Relaxed structures: F-43m ZnS(100) on Pca21 Bi2MoO6(100)

6 cells of ZnS(100) on 1 of Bi2MoO6(100), with [010] along [001]; the film is strained by +1.9% and +0.4% in the plane and −1.4% along its normal. The learned potential PET-MAD placed the film on the substrate, for up to three pairs of terminations. DFT then relaxed up to 6 Å on each side of the interface, with the rest of the substrate held and the rest of the film rigid, and the same atoms of each slab alone.

The interface (28 Bi, 14 Mo, 84 O, 42 S and 42 Zn atoms), relaxed in r2SCAN+rVV10:
210
Lattice="5.4732 0 0 0 16.1837 0 0 0 51.84" pbc="T T F"
O 1.624 3.781 6.802
O 3.43 8.178 6.909
O 3.705 16.052 7
O 3.981 12.137 7.181
O 3.804 5.355 7.512
O 0.824 13.597 7.483
Bi 5.026 7.144 7.642
Bi 5.065 1.064 8.045
Mo 2.658 4.096 8.114
O 0.509 10.443 8.069
Mo 5.419 12.181 8.133
Bi 2.826 14.689 8.331
Bi 2.803 9.565 8.417
O 3.338 2.436 8.511
O 1.557 4.737 9.349
O 1.487 16.095 9.333
O 1.954 12.257 9.443
O 4.358 8.046 9.462
O 1.628 8.136 9.554
O 4.222 16.116 9.651
O 4.722 12.564 9.762
O 4.208 4.489 9.999
O 0.53 2.418 10.368
Bi 2.562 1.271 10.729
O 3.418 10.359 10.654
Bi 0.109 9.263 10.866
Mo 2.841 12.104 10.941
Mo 0.1 4.115 10.998
Bi 2.722 6.794 10.996
Bi 5.439 14.885 11.111
O 3.192 13.905 11.319
O 0.62 5.869 11.413
O 2.038 3.732 12.083
O 1.507 11.815 12.067
O 1.528 0.029 12.226
O 4.361 8.111 12.248
O 4.282 0.02 12.366
O 1.613 8.12 12.355
O 4.769 3.781 12.554
O 4.203 11.854 12.651
O 0.512 13.889 13.312
O 3.339 5.826 13.382
Mo 2.839 4.055 13.636
Bi 0.076 6.828 13.589
Bi 2.755 14.916 13.57
Mo 0.102 12.129 13.731
Bi 0.018 1.268 13.797
Bi 2.813 9.356 13.779
O 0.602 10.358 13.986
O 3.249 2.294 14.056
O 1.467 4.33 14.717
O 2.032 12.403 14.814
O 4.35 8.064 15.013
O 1.545 16.163 15.002
O 1.613 8.064 15.092
O 4.282 16.163 15.103
O 4.769 12.403 15.291
O 4.203 4.33 15.388
O 0.512 2.294 16.049
O 3.339 10.358 16.119
Bi 2.755 1.268 16.307
Bi 0.076 9.356 16.326
Mo 2.839 12.129 16.373
Mo 0.102 4.055 16.468
Bi 2.813 6.828 16.516
Bi 0.018 14.916 16.535
O 0.602 5.826 16.723
O 3.249 13.889 16.793
O 1.467 11.854 17.454
O 2.032 3.781 17.551
O 1.545 0.02 17.739
O 4.282 0.02 17.84
O 1.613 8.12 17.829
O 4.35 8.12 17.75
O 4.769 3.781 18.028
O 4.203 11.854 18.125
O 0.512 13.889 18.786
O 3.339 5.826 18.856
Bi 2.755 14.916 19.044
Mo 2.839 4.055 19.11
Bi 0.076 6.828 19.063
Mo 0.102 12.129 19.206
Bi 0.018 1.268 19.272
Bi 2.813 9.356 19.253
O 3.249 2.294 19.53
O 0.602 10.358 19.46
O 1.467 4.33 20.191
O 2.032 12.403 20.288
O 4.394 8.036 20.529
O 1.549 16.179 20.465
O 1.672 8.025 20.579
O 4.285 16.172 20.576
O 4.784 12.389 20.767
O 4.168 4.44 20.879
O 3.331 10.316 21.497
O 0.463 2.361 21.637
Bi 2.776 1.286 21.779
Bi 0.06 9.393 21.811
Mo 2.865 12.099 21.828
Mo 5.465 4.088 22.015
Bi 2.861 6.914 22.041
Bi 0.01 14.948 21.995
O 0.815 5.669 22.308
O 3.335 13.774 22.373
O 1.585 11.735 22.979
O 1.484 0.036 23.163
O 4.234 0.052 23.331
O 1.591 8.175 23.299
O 4.253 8.348 23.327
O 4.612 3.947 23.546
O 4.421 11.348 23.573
O 2.117 3.012 23.676
O 0.292 13.892 24.156
Bi 2.969 9.727 24.356
O 2.396 5.596 24.599
Bi 2.87 15.072 24.614
Bi 0.41 1.397 24.66
Bi 0.655 6.825 24.877
Mo 5.412 12.318 24.865
Mo 2.837 3.81 25.113
O 2.148 0.602 25.697
O 1.385 11.88 25.738
O 4.003 2.595 25.776
O 4.125 12.781 25.995
O 1.531 3.452 26.262
S 4.662 9.86 26.333
S 4.844 15.768 26.384
S 4.448 5.294 26.529
O 1.784 7.738 26.52
Zn 3.319 1.152 27.204
Zn 3.553 11.56 27.506
Zn 3.049 6.715 27.615
Zn 0.727 8.862 27.716
Zn 0.332 3.987 27.786
Zn 0.356 14.735 28.087
S 4.573 2.372 28.89
S 1.953 10.495 28.87
S 2.017 15.96 28.947
S 1.866 5.186 29.029
S 4.624 13.086 29.026
S 4.614 7.78 29.056
Zn 0.531 1.088 30.247
Zn 3.249 3.755 30.244
Zn 3.284 9.185 30.304
Zn 0.603 11.782 30.296
Zn 3.264 14.544 30.321
Zn 0.483 6.441 30.384
S 1.894 2.405 31.602
S 4.603 5.059 31.647
S 1.906 7.823 31.629
S 4.659 10.508 31.632
S 1.906 13.185 31.618
S 4.661 15.895 31.604
Zn 3.272 1.054 32.943
Zn 0.535 3.751 32.943
Zn 3.272 6.449 32.943
Zn 0.535 9.146 32.943
Zn 3.272 11.843 32.943
Zn 0.535 14.54 32.943
S 4.64 2.403 34.266
S 1.903 5.1 34.266
S 4.64 7.797 34.266
S 1.903 10.495 34.266
S 4.64 13.192 34.266
S 1.903 15.889 34.266
Zn 0.535 1.054 35.59
Zn 3.272 3.751 35.59
Zn 0.535 6.449 35.59
Zn 3.272 9.146 35.59
Zn 0.535 11.843 35.59
Zn 3.272 14.54 35.59
S 1.903 2.403 36.914
S 4.64 5.1 36.914
S 1.903 7.797 36.914
S 4.64 10.495 36.914
S 1.903 13.192 36.914
S 4.64 15.889 36.914
Zn 3.272 1.054 38.238
Zn 0.535 3.751 38.238
Zn 3.272 6.449 38.238
Zn 0.535 9.146 38.238
Zn 3.272 11.843 38.238
Zn 0.535 14.54 38.238
S 1.903 5.099 39.544
S 1.903 10.494 39.544
S 1.903 15.889 39.544
S 4.639 2.403 39.574
S 4.639 7.798 39.574
S 4.639 13.192 39.574
Zn 0.552 1.035 40.88
Zn 3.249 3.768 40.883
Zn 0.552 6.429 40.88
Zn 3.249 9.163 40.883
Zn 0.552 11.824 40.88
Zn 3.249 14.557 40.883
S 1.901 2.399 42.223
S 4.641 5.097 42.212
S 1.901 7.794 42.223
S 4.641 10.492 42.212
S 1.901 13.188 42.223
S 4.641 15.886 42.212
Zn 3.598 1.374 43.453
Zn 0.208 3.419 43.456
Zn 3.598 6.769 43.453
Zn 0.208 8.814 43.456
Zn 3.598 12.163 43.453
Zn 0.208 14.208 43.456
S 4.631 2.403 45.055
S 4.631 7.797 45.055
S 4.631 13.192 45.055

The strained slab of F-43m ZnS(100) alone (42 S and 42 Zn atoms), relaxed in r2SCAN+rVV10:
84
Lattice="5.4732 0 0 0 16.1837 0 0 0 32" pbc="T T F"
S 4.649 5.11 6.517
S 4.649 10.505 6.518
S 4.649 15.9 6.517
Zn 3.62 0.737 8.131
Zn 0.215 4.1 8.13
Zn 3.62 6.131 8.131
Zn 0.215 9.494 8.13
Zn 3.62 11.526 8.131
Zn 0.215 14.889 8.13
S 4.655 2.417 9.38
S 1.917 5.114 9.367
S 4.654 7.811 9.38
S 1.917 10.508 9.367
S 4.655 13.206 9.38
S 1.917 15.903 9.367
Zn 0.568 1.084 10.71
Zn 3.265 3.747 10.709
Zn 0.568 6.479 10.71
Zn 3.265 9.142 10.709
Zn 0.568 11.873 10.71
Zn 3.265 14.536 10.709
S 1.918 2.414 12.042
S 4.654 5.111 12.02
S 1.918 7.809 12.042
S 4.654 10.506 12.02
S 1.918 13.203 12.042
S 4.654 15.9 12.02
Zn 3.286 1.065 13.352
Zn 0.55 3.762 13.352
Zn 3.286 6.46 13.352
Zn 0.55 9.157 13.352
Zn 3.286 11.854 13.352
Zn 0.55 14.552 13.352
S 4.655 2.414 14.676
S 1.918 5.111 14.676
S 4.655 7.808 14.676
S 1.918 10.505 14.676
S 4.655 13.203 14.676
S 1.918 15.9 14.676
Zn 0.55 1.065 16
Zn 3.286 3.762 16
Zn 0.55 6.46 16
Zn 3.286 9.157 16
Zn 0.55 11.854 16
Zn 3.286 14.552 16
S 1.918 2.414 17.323
S 4.655 5.111 17.323
S 1.918 7.808 17.323
S 4.655 10.505 17.323
S 1.918 13.203 17.323
S 4.655 15.9 17.323
Zn 3.286 1.065 18.647
Zn 0.55 3.762 18.647
Zn 3.286 6.46 18.647
Zn 0.55 9.157 18.647
Zn 3.286 11.854 18.647
Zn 0.55 14.552 18.647
S 4.654 2.414 19.984
S 1.918 5.111 19.953
S 4.654 7.809 19.984
S 1.918 10.505 19.953
S 4.654 13.203 19.984
S 1.918 15.9 19.953
Zn 0.567 1.046 21.29
Zn 3.264 3.779 21.292
Zn 0.567 6.44 21.29
Zn 3.264 9.174 21.292
Zn 0.567 11.835 21.29
Zn 3.264 14.568 21.292
S 1.916 2.41 22.632
S 4.656 5.108 22.621
S 1.916 7.805 22.632
S 4.656 10.502 22.621
S 1.916 13.2 22.632
S 4.656 15.897 22.621
Zn 3.612 1.385 23.863
Zn 0.223 3.43 23.866
Zn 3.612 6.779 23.863
Zn 0.223 8.825 23.866
Zn 3.612 12.174 23.863
Zn 0.223 14.219 23.866
S 4.646 2.414 25.465
S 4.646 7.808 25.465
S 4.646 13.203 25.465

The interface (28 Bi, 14 Mo, 84 O, 42 S and 42 Zn atoms), relaxed in r2SCAN+rVV10:
210
Lattice="5.4732 0 0 0 16.1837 0 0 0 50.4" pbc="T T F"
O 1.624 3.781 6.6
O 3.43 8.178 6.707
O 3.705 16.052 6.798
O 3.981 12.137 6.979
O 3.804 5.355 7.309
O 0.824 13.597 7.28
Bi 5.026 7.144 7.439
Bi 5.065 1.064 7.843
Mo 2.658 4.096 7.911
O 0.509 10.443 7.867
Mo 5.419 12.181 7.931
Bi 2.826 14.689 8.129
Bi 2.803 9.565 8.214
O 3.338 2.436 8.308
O 1.557 4.737 9.146
O 1.487 16.095 9.131
O 1.954 12.257 9.24
O 4.358 8.046 9.26
O 1.628 8.136 9.352
O 4.222 16.116 9.449
O 4.722 12.564 9.559
O 4.208 4.489 9.797
O 0.53 2.418 10.166
Bi 2.562 1.271 10.527
O 3.418 10.359 10.452
Bi 0.109 9.263 10.664
Mo 2.841 12.104 10.738
Mo 0.1 4.115 10.795
Bi 2.722 6.794 10.794
Bi 5.439 14.885 10.909
O 3.192 13.905 11.116
O 0.62 5.869 11.211
O 2.038 3.732 11.881
O 1.507 11.815 11.865
O 1.528 0.029 12.023
O 4.361 8.111 12.046
O 4.282 0.02 12.163
O 1.613 8.12 12.152
O 4.769 3.781 12.351
O 4.203 11.854 12.448
O 0.512 13.889 13.109
O 3.339 5.826 13.179
Mo 2.839 4.055 13.434
Bi 0.076 6.828 13.386
Bi 2.755 14.916 13.368
Mo 0.102 12.129 13.529
Bi 0.018 1.268 13.595
Bi 2.813 9.356 13.576
O 0.602 10.358 13.783
O 3.249 2.294 13.853
O 1.467 4.33 14.514
O 2.032 12.403 14.611
O 4.35 8.064 14.81
O 1.545 16.163 14.799
O 1.613 8.064 14.889
O 4.282 16.163 14.9
O 4.769 12.403 15.089
O 4.203 4.33 15.185
O 0.512 2.294 15.846
O 3.339 10.358 15.916
Bi 2.755 1.268 16.105
Bi 0.076 9.356 16.123
Mo 2.839 12.129 16.171
Mo 0.102 4.055 16.266
Bi 2.813 6.828 16.314
Bi 0.018 14.916 16.332
O 0.602 5.826 16.521
O 3.249 13.889 16.59
O 2.032 3.781 17.348
O 1.467 11.854 17.251
O 1.545 0.02 17.536
O 4.35 8.12 17.548
O 4.282 0.02 17.638
O 1.613 8.12 17.626
O 4.769 3.781 17.826
O 4.203 11.854 17.923
O 0.512 13.889 18.584
O 3.339 5.826 18.653
Bi 2.755 14.916 18.842
Mo 2.839 4.055 18.908
Bi 0.076 6.828 18.86
Mo 0.102 12.129 19.003
Bi 0.018 1.268 19.069
Bi 2.813 9.356 19.051
O 3.249 2.294 19.327
O 0.602 10.358 19.258
O 1.467 4.33 19.988
O 2.032 12.403 20.085
O 4.319 8.042 20.236
O 1.548 16.127 20.299
O 1.572 8.088 20.41
O 4.289 16.161 20.395
O 4.243 4.455 20.636
O 4.782 12.45 20.556
O 3.418 10.31 21.205
O 0.622 2.24 21.257
Bi 2.772 1.256 21.624
Bi 5.461 9.356 21.589
Mo 2.864 12.044 21.635
Mo 5.461 3.866 21.768
Bi 2.827 6.814 21.772
Bi 0.012 14.948 21.802
O 3.278 13.735 22.265
O 0.82 5.292 22.467
O 1.562 11.569 22.686
O 4.403 7.883 22.849
O 1.535 0.058 23.042
O 4.458 3.262 23.074
O 4.317 0.014 23.262
O 1.676 7.89 23.334
O 4.373 11.449 23.328
O 1.911 2.765 23.644
O 3.4 5.533 23.819
O 0.791 13.769 23.847
Bi 0.026 6.821 24.338
Bi 0.233 1.258 24.539
Mo 5.46 12.265 24.477
Bi 2.672 14.875 24.469
Mo 2.78 4.049 24.604
Bi 2.181 9.303 25.101
O 0.083 8.813 25.228
O 1.134 11.223 25.383
O 1.435 4.729 25.523
O 4.391 13 25.605
O 1.238 15.965 25.641
O 3.982 3.339 25.668
Zn 0.04 4.081 26.93
Zn 0.295 15.009 27.094
Zn 5.389 9.316 27.154
S 4.053 0.126 27.501
S 1.482 2.565 27.633
S 4.125 5.673 27.596
S 1.726 8.094 27.633
S 1.626 13.369 27.629
S 4.018 10.889 27.689
Zn 2.814 4.08 28.848
Zn 0.099 12.192 28.923
Zn 2.842 14.858 28.934
Zn 0.031 1.364 28.958
Zn 0.067 6.705 29.045
Zn 2.87 9.527 29.131
S 1.452 0.026 30.28
S 4.171 2.76 30.265
S 1.498 5.42 30.287
S 1.432 10.849 30.338
S 4.225 13.543 30.287
S 4.256 8.133 30.357
Zn 2.824 1.384 31.6
Zn 0.091 4.069 31.608
Zn 2.839 6.778 31.637
Zn 2.851 12.205 31.614
Zn 0.109 14.878 31.624
Zn 0.117 9.502 31.67
S 4.207 0.043 32.947
S 1.471 2.741 32.947
S 4.207 5.438 32.947
S 1.471 8.135 32.947
S 4.207 10.832 32.947
S 1.471 13.53 32.947
Zn 0.103 1.392 34.271
Zn 2.839 4.089 34.271
Zn 0.103 6.787 34.271
Zn 2.839 9.484 34.271
Zn 0.103 12.181 34.271
Zn 2.839 14.879 34.271
S 1.471 0.043 35.595
S 4.207 2.741 35.595
S 1.471 5.438 35.595
S 4.207 8.135 35.595
S 1.471 10.832 35.595
S 4.207 13.53 35.595
Zn 2.839 1.392 36.918
Zn 0.103 4.089 36.918
Zn 2.839 6.787 36.918
Zn 0.103 9.484 36.918
Zn 2.839 12.181 36.918
Zn 0.103 14.879 36.918
S 4.207 0.043 38.242
S 1.471 2.741 38.242
S 4.207 5.438 38.242
S 1.471 8.135 38.242
S 4.207 10.832 38.242
S 1.471 13.53 38.242
Zn 0.102 1.393 39.544
Zn 0.102 6.788 39.544
Zn 0.102 12.182 39.544
Zn 2.838 4.09 39.567
Zn 2.838 9.485 39.567
Zn 2.838 14.879 39.567
S 1.459 0.057 40.886
S 4.216 2.728 40.887
S 1.459 5.451 40.886
S 4.216 8.123 40.887
S 1.459 10.846 40.886
S 4.216 13.518 40.887
Zn 2.835 1.395 42.226
Zn 0.099 4.092 42.216
Zn 2.835 6.789 42.226
Zn 0.099 9.486 42.216
Zn 2.835 12.184 42.226
Zn 0.099 14.881 42.216
S 1.603 2.884 43.59
S 4.073 5.304 43.588
S 1.603 8.278 43.59
S 4.073 10.699 43.588
S 1.603 13.673 43.59
S 4.073 16.093 43.588
Zn 0.102 1.396 43.773
Zn 0.102 6.791 43.773
Zn 0.102 12.185 43.773

The strained slab of F-43m ZnS(100) alone (42 S and 42 Zn atoms), relaxed in r2SCAN+rVV10:
84
Lattice="5.4732 0 0 0 16.1837 0 0 0 30.24" pbc="T T F"
Zn 0.115 4.088 6.942
Zn 0.115 9.483 6.941
Zn 0.115 14.877 6.944
S 4.09 0.182 7.126
S 1.618 2.6 7.123
S 4.088 5.576 7.126
S 1.619 7.995 7.122
S 4.089 10.971 7.126
S 1.619 13.391 7.121
Zn 0.12 1.389 8.496
Zn 2.853 4.086 8.485
Zn 0.119 6.783 8.496
Zn 2.856 9.481 8.483
Zn 0.121 12.179 8.495
Zn 2.854 14.876 8.483
S 1.478 0.029 9.831
S 4.232 2.751 9.829
S 1.476 5.423 9.831
S 4.231 8.145 9.831
S 1.478 10.818 9.83
S 4.231 13.539 9.83
Zn 2.855 1.39 11.139
Zn 2.854 6.784 11.14
Zn 2.855 12.179 11.14
Zn 0.117 4.086 11.162
Zn 0.118 9.481 11.162
Zn 0.117 14.876 11.161
S 4.221 0.04 12.472
S 1.484 2.737 12.472
S 4.221 5.434 12.472
S 1.484 8.132 12.472
S 4.221 10.829 12.472
S 1.484 13.526 12.472
Zn 0.116 1.388 13.796
Zn 2.853 4.086 13.796
Zn 0.116 6.783 13.796
Zn 2.853 9.48 13.796
Zn 0.116 12.178 13.796
Zn 2.853 14.875 13.796
S 1.484 0.04 15.12
S 4.221 2.737 15.12
S 1.484 5.434 15.12
S 4.221 8.132 15.12
S 1.484 10.829 15.12
S 4.221 13.526 15.12
Zn 2.853 1.388 16.444
Zn 0.116 4.086 16.444
Zn 2.853 6.783 16.444
Zn 0.116 9.48 16.444
Zn 2.853 12.178 16.444
Zn 0.116 14.875 16.444
S 4.221 0.04 17.768
S 1.484 2.737 17.768
S 4.221 5.434 17.768
S 1.484 8.132 17.768
S 4.221 10.829 17.768
S 1.484 13.526 17.768
Zn 0.115 1.39 19.07
Zn 2.852 4.086 19.092
Zn 0.115 6.784 19.07
Zn 2.852 9.481 19.092
Zn 0.115 12.179 19.07
Zn 2.852 14.876 19.092
S 1.473 0.053 20.412
S 4.229 2.725 20.412
S 1.473 5.448 20.412
S 4.229 8.119 20.412
S 1.473 10.842 20.412
S 4.229 13.514 20.412
Zn 0.113 4.088 21.741
Zn 0.113 9.483 21.741
Zn 0.113 14.877 21.741
Zn 2.848 1.391 21.751
Zn 2.848 6.786 21.751
Zn 2.848 12.18 21.751
S 1.616 2.88 23.115
S 4.087 5.301 23.113
S 1.616 8.275 23.115
S 4.087 10.695 23.113
S 1.616 13.669 23.115
S 4.087 16.09 23.113
Zn 0.116 1.393 23.299
Zn 0.116 6.787 23.299
Zn 0.116 12.182 23.299

The interface (28 Bi, 14 Mo, 84 O, 42 S and 42 Zn atoms), relaxed in r2SCAN+rVV10:
210
Lattice="5.4732 0 0 0 16.1837 0 0 0 50.4" pbc="T T F"
O 1.388 3.936 6.575
O 3.586 8.004 6.656
O 0.902 16.088 6.688
O 3.848 11.896 7.038
O 0.733 13.335 6.991
O 3.807 5.182 7.269
Bi 5.079 6.893 7.483
Bi 2.241 14.816 7.554
Mo 2.512 4.048 7.854
Mo 5.298 12.094 7.941
Bi 0.128 1.257 8.145
Bi 2.868 9.384 8.15
O 0.443 10.417 8.117
O 2.944 2.338 8.191
O 1.526 4.748 9.174
O 4.346 7.994 9.235
O 1.915 12.646 9.192
O 1.549 16.076 9.256
O 4.31 16.15 9.311
O 1.623 8.059 9.355
O 4.697 12.695 9.517
O 4.221 4.329 9.732
O 0.606 2.365 10.233
O 3.387 10.49 10.229
Bi 2.805 1.182 10.573
Bi 0.122 9.237 10.612
Mo 2.813 12.214 10.642
Mo 0.114 4.093 10.77
Bi 2.712 6.739 10.812
Bi 5.445 14.879 10.842
O 0.563 5.871 11.188
O 3.238 13.934 11.184
O 2.051 3.772 11.848
O 1.498 11.825 11.76
O 1.563 0.031 12.012
O 4.346 8.113 12.014
O 4.282 0.02 12.134
O 1.613 8.12 12.123
O 4.769 3.781 12.322
O 4.203 11.854 12.419
O 3.339 5.826 13.149
O 0.512 13.889 13.08
Bi 2.755 14.916 13.338
Mo 2.839 4.055 13.404
Bi 0.076 6.828 13.356
Bi 2.813 9.356 13.547
Mo 0.102 12.129 13.499
Bi 0.018 1.268 13.565
O 3.249 2.294 13.824
O 0.602 10.358 13.754
O 1.467 4.33 14.485
O 2.032 12.403 14.581
O 4.35 8.064 14.781
O 1.545 16.163 14.77
O 1.613 8.064 14.86
O 4.282 16.163 14.871
O 4.769 12.403 15.059
O 4.203 4.33 15.156
O 0.512 2.294 15.817
O 3.339 10.358 15.887
Bi 2.755 1.268 16.075
Bi 0.076 9.356 16.094
Mo 2.839 12.129 16.141
Mo 0.102 4.055 16.236
Bi 2.813 6.828 16.284
Bi 0.018 14.916 16.302
O 0.602 5.826 16.491
O 3.249 13.889 16.561
O 1.467 11.854 17.222
O 2.032 3.781 17.319
O 1.545 0.02 17.507
O 4.35 8.12 17.518
O 4.282 0.02 17.608
O 1.613 8.12 17.597
O 4.769 3.781 17.796
O 4.203 11.854 17.893
O 3.339 5.826 18.624
O 0.512 13.889 18.554
Bi 0.076 6.828 18.831
Bi 2.755 14.916 18.812
Mo 2.839 4.055 18.878
Bi 0.018 1.268 19.04
Bi 2.813 9.356 19.021
Mo 0.102 12.129 18.974
O 0.602 10.358 19.228
O 3.249 2.294 19.298
O 1.467 4.33 19.959
O 2.032 12.403 20.056
O 4.312 8.05 20.265
O 1.56 16.151 20.3
O 1.601 8.065 20.371
O 4.327 16.129 20.371
O 4.758 12.397 20.513
O 4.213 4.31 20.576
O 3.206 10.292 21.257
O 0.553 2.311 21.388
Bi 5.362 9.365 21.607
Mo 2.833 12.102 21.614
Bi 2.687 1.248 21.662
Mo 0.089 4.103 21.702
Bi 2.731 6.815 21.713
Bi 0.056 14.895 21.728
O 0.554 5.915 21.872
O 3.434 13.804 22.172
O 1.398 12.166 22.569
O 2.023 4.03 22.777
O 4.351 8.056 23.096
O 4.267 11.415 23.139
O 1.58 16.101 23.134
O 4.328 16.083 23.104
O 4.741 3.955 23.224
O 1.705 7.927 23.272
Bi 0.132 6.795 24.268
Bi 2.954 14.772 24.279
O 3.321 2.146 24.394
Mo 2.622 3.831 24.439
Mo 5.323 11.783 24.531
O 1.405 10.885 24.605
Bi 5.257 1.167 24.697
O 5.381 13.549 24.68
O 3.301 5.367 24.96
Bi 2.54 9.104 25.06
O 1.122 3.621 25.352
O 0.623 8.407 25.62
O 4.045 15.988 25.69
O 4.365 11.06 25.8
Zn 0.017 4.175 27.015
Zn 5.3 9.544 27.092
Zn 4.988 15.052 27.153
S 1.196 0.248 27.504
S 3.825 2.856 27.501
S 1.266 5.823 27.649
S 3.656 8.186 27.689
S 3.649 13.448 27.712
S 1.271 11.056 27.779
Zn 5.231 1.535 28.91
Zn 2.527 4.285 28.919
Zn 5.211 6.901 29.007
Zn 5.202 12.29 29.019
Zn 2.461 14.986 28.969
Zn 2.474 9.64 29.118
S 1.131 2.896 30.243
S 3.841 0.213 30.264
S 3.855 5.564 30.332
S 1.072 13.707 30.334
S 1.073 8.262 30.365
S 3.862 10.967 30.4
Zn 2.471 1.545 31.619
Zn 5.241 4.211 31.632
Zn 2.479 6.926 31.647
Zn 2.457 12.348 31.638
Zn 5.183 15.05 31.64
Zn 5.221 9.624 31.682
S 1.105 0.192 32.967
S 3.842 2.889 32.967
S 1.105 5.586 32.967
S 3.842 8.284 32.967
S 1.105 10.981 32.967
S 3.842 13.678 32.967
Zn 5.21 1.54 34.291
Zn 2.474 4.238 34.291
Zn 5.21 6.935 34.291
Zn 2.474 9.632 34.291
Zn 5.21 12.329 34.291
Zn 2.474 15.027 34.291
S 3.842 0.192 35.614
S 1.105 2.889 35.614
S 3.842 5.586 35.614
S 1.105 8.284 35.614
S 3.842 10.981 35.614
S 1.105 13.678 35.614
Zn 2.474 1.54 36.938
Zn 5.21 4.238 36.938
Zn 2.474 6.935 36.938
Zn 5.21 9.632 36.938
Zn 2.474 12.329 36.938
Zn 5.21 15.027 36.938
S 1.105 0.192 38.262
S 3.842 2.889 38.262
S 1.105 5.586 38.262
S 3.842 8.284 38.262
S 1.105 10.981 38.262
S 3.842 13.678 38.262
Zn 5.209 1.539 39.564
Zn 2.473 4.237 39.587
Zn 5.209 6.934 39.564
Zn 2.473 9.632 39.587
Zn 5.209 12.328 39.564
Zn 2.473 15.026 39.587
S 3.85 0.204 40.906
S 1.094 2.876 40.906
S 3.85 5.599 40.906
S 1.094 8.27 40.906
S 3.85 10.993 40.906
S 1.094 13.665 40.906
Zn 2.469 1.538 42.246
Zn 5.207 4.235 42.235
Zn 2.469 6.932 42.246
Zn 5.207 9.63 42.235
Zn 2.469 12.327 42.246
Zn 5.207 15.024 42.235
S 1.237 0.049 43.609
S 3.708 3.023 43.608
S 1.237 5.444 43.609
S 3.708 8.417 43.608
S 1.237 10.838 43.609
S 3.708 13.812 43.608
Zn 5.21 1.536 43.793
Zn 5.21 6.931 43.793
Zn 5.21 12.325 43.793
